Relaxed point defects in Ta5Ru6Rh (Immm)

Each is one defect in a periodic cell, named by the atoms that it adds and removes. Nearby atoms may have rearranged, and its site needn't be the most stable one. Unless it was free, the lattice is the bulk crystal's, which may come from another functional.

Os in place of one Ta atom (OsRh5Ru30Ta24), relaxed in r2SCAN:
60
Lattice="6.3793 3.4271 -6.3534 6.3793 3.4271 6.3534 -4.2529 -13.7083 0" pbc="T T T"
Ta 4.468 -6.776 -4.441
Ta 4.047 -0.073 -4.441
Ru 2.167 -8.31 -4.316
Ru 6.347 1.461 -4.316
Ru 2.188 -5.055 -4.13
Ru 6.325 -1.794 -4.129
Ta 4.257 -3.425 -4.026
Ru 0.087 -8.357 -2.155
Ru 4.275 -8.434 -2.188
Ta 2.205 -6.831 -2.206
Ta 6.309 -0.019 -2.206
Ru 8.427 1.508 -2.154
Ru 4.239 1.583 -2.189
Ta 6.739 -6.825 -2.112
Ru 4.385 -5.3 -2.09
Ru 4.13 -1.55 -2.089
Ta 1.775 -0.025 -2.111
Ta 2.17 -3.499 -1.786
Ta 6.344 -3.35 -1.787
Ta 6.382 3.43 -1.827
Ru -2.22 -11.966 0.002
Rh 0.086 -10.278 0.001
Ru -1.986 -8.326 0.001
Ru 2.127 -8.349 0.002
Ta 4.452 -7.044 0.001
Ta 0.018 -6.658 0.002
Ru 2.33 -5.43 0.001
Ru 6.417 -5.231 0.002
Rh 0.121 -3.701 0.001
Rh 4.257 -3.425 0.001
Rh 8.394 -3.149 0.001
Ru 2.098 -1.619 0.002
Ru 6.185 -1.42 0.001
Ta 8.497 -0.191 0.002
Os 0.004 0.002 0.001
Ta 4.063 0.195 0.001
Ru 6.388 1.499 0.002
Ru 10.5 1.476 0.001
Rh 8.426 3.428 0.001
Ru 10.734 5.116 0.001
Ta 2.17 -3.498 1.79
Ta 6.344 -3.351 1.79
Ta 6.383 3.43 1.83
Ta 6.738 -6.825 2.114
Ru 4.384 -5.299 2.093
Ru 4.13 -1.55 2.091
Ta 1.776 -0.026 2.113
Ru 0.087 -8.355 2.158
Ru 4.274 -8.433 2.191
Ta 2.205 -6.829 2.21
Ta 6.309 -0.02 2.209
Ru 8.427 1.507 2.158
Ru 4.24 1.582 2.192
Ta 4.257 -3.425 4.03
Ru 2.188 -5.053 4.133
Ru 6.326 -1.796 4.133
Ru 2.167 -8.311 4.318
Ru 6.347 1.461 4.319
Ta 4.467 -6.776 4.445
Ta 4.047 -0.073 4.445

Os in place of one Ru atom (OsRh5Ru29Ta25), relaxed in r2SCAN:
60
Lattice="6.3793 3.4271 -6.3534 6.3793 3.4271 6.3534 -4.2529 -13.7083 0" pbc="T T T"
Ta 4.254 -6.859 -4.57
Ta 4.259 -0.001 -4.574
Os 2.127 -8.676 -4.225
Ru 2.126 -5.009 -4.211
Ru 6.378 -1.846 -4.211
Ru 6.379 1.855 -4.2
Ta 4.252 -3.427 -4.049
Ta 2.125 -6.851 -2.299
Ta 6.381 -6.854 -2.304
Ta 2.126 0 -2.309
Ta 6.38 -0.001 -2.307
Ru -0.002 -8.444 -2.141
Ru 4.256 -8.44 -2.136
Ru 4.254 -5.269 -2.147
Ru 4.254 -1.584 -2.141
Ru 4.249 1.587 -2.143
Ru 8.507 1.586 -2.142
Ta 2.126 -10.274 -1.783
Ta 2.129 -3.427 -1.779
Ta 6.373 -3.426 -1.78
Ru -2.135 -12.215 -0.003
Rh 0.001 -10.282 -0.004
Ru -2.128 -8.351 -0.001
Ru 2.131 -8.347 0.002
Ta -0.001 -6.861 0.001
Ta 4.251 -6.834 0.002
Ru 2.12 -5.355 0.005
Ru 6.393 -5.36 -0.003
Rh -0.002 -3.42 0.009
Rh 4.254 -3.433 -0.006
Rh 8.505 -3.428 0.003
Ru 2.139 -1.495 0
Ru 6.375 -1.494 -0.001
Ta 0.002 -0.031 -0.006
Ta 4.255 0.012 0
Ta 8.505 -0.006 0
Ru 6.385 1.496 -0.003
Ru 10.634 1.493 0.001
Rh 8.507 3.424 -0.001
Ru 10.615 5.36 -0.001
Ta 2.119 -3.426 1.781
Ta 6.379 -3.429 1.782
Ta 6.379 3.428 1.778
Ru 0.003 -8.444 2.143
Ru 4.248 -8.445 2.138
Ru 4.25 -5.262 2.147
Ru 4.257 -1.594 2.139
Ru 4.254 1.589 2.144
Ru 8.506 1.588 2.141
Ta 2.126 -6.857 2.307
Ta 6.371 -6.857 2.303
Ta 2.135 -0.003 2.307
Ta 6.379 -0.003 2.304
Ta 4.252 -3.425 4.05
Ru 2.127 -8.693 4.214
Ru 2.126 -5.017 4.211
Ru 6.378 -1.838 4.214
Ru 6.38 1.835 4.202
Ta 4.256 -6.856 4.574
Ta 4.253 -0.002 4.576

Os in place of one Rh atom (OsRh4Ru30Ta25), relaxed in r2SCAN:
60
Lattice="6.3793 3.4271 -6.3534 6.3793 3.4271 6.3534 -4.2529 -13.7083 0" pbc="T T T"
Ta 4.27 -6.853 -4.571
Ta 4.236 -0.001 -4.59
Ru 2.144 -8.677 -4.22
Ru 2.12 -5.015 -4.194
Ru 6.372 -1.842 -4.216
Ru 6.394 1.845 -4.197
Ta 4.258 -3.425 -4.05
Ta 2.129 -6.852 -2.301
Ta 6.406 -6.841 -2.308
Ta 2.131 0.003 -2.329
Ta 6.361 -0.01 -2.309
Ru 4.266 -5.262 -2.159
Ru 4.247 1.589 -2.152
Ru 0.015 -8.435 -2.134
Ru 4.261 -8.412 -2.112
Ru 4.244 -1.6 -2.131
Ru 8.506 1.562 -2.113
Ta 2.117 -3.423 -1.78
Ta 6.383 -3.425 -1.783
Ta 6.406 3.433 -1.759
Ru -2.153 -12.209 0.002
Rh 0.003 -10.289 0.002
Ru -2.106 -8.357 0.001
Ru 2.173 -8.319 0.002
Ta 0.004 -6.853 0.002
Ta 4.268 -6.768 0.001
Ru 6.434 -5.357 0.001
Ru 2.112 -5.346 0.002
Rh 4.268 -3.452 0.002
Rh 0.004 -3.414 0.002
Rh 8.502 -3.399 0.002
Ru 2.161 -1.496 0.002
Ru 6.335 -1.493 0.001
Ta 0.022 -0.051 0.001
Ta 8.498 -0.078 0.001
Ta 4.241 0.054 0.001
Ru 6.422 1.478 0.001
Ru 10.596 1.47 0.002
Os 8.511 3.43 0.003
Ru 10.596 5.382 0.002
Ta 2.118 -3.423 1.783
Ta 6.383 -3.425 1.786
Ta 6.405 3.432 1.762
Ru 0.015 -8.436 2.137
Ru 4.261 -8.412 2.115
Ru 4.244 -1.6 2.134
Ru 8.506 1.561 2.115
Ru 4.266 -5.263 2.162
Ru 4.247 1.588 2.155
Ta 2.129 -6.852 2.304
Ta 6.406 -6.84 2.311
Ta 2.131 0.003 2.331
Ta 6.361 -0.01 2.311
Ta 4.258 -3.424 4.052
Ru 2.144 -8.677 4.223
Ru 2.121 -5.015 4.196
Ru 6.372 -1.841 4.22
Ru 6.393 1.844 4.2
Ta 4.27 -6.853 4.574
Ta 4.236 -0.001 4.593
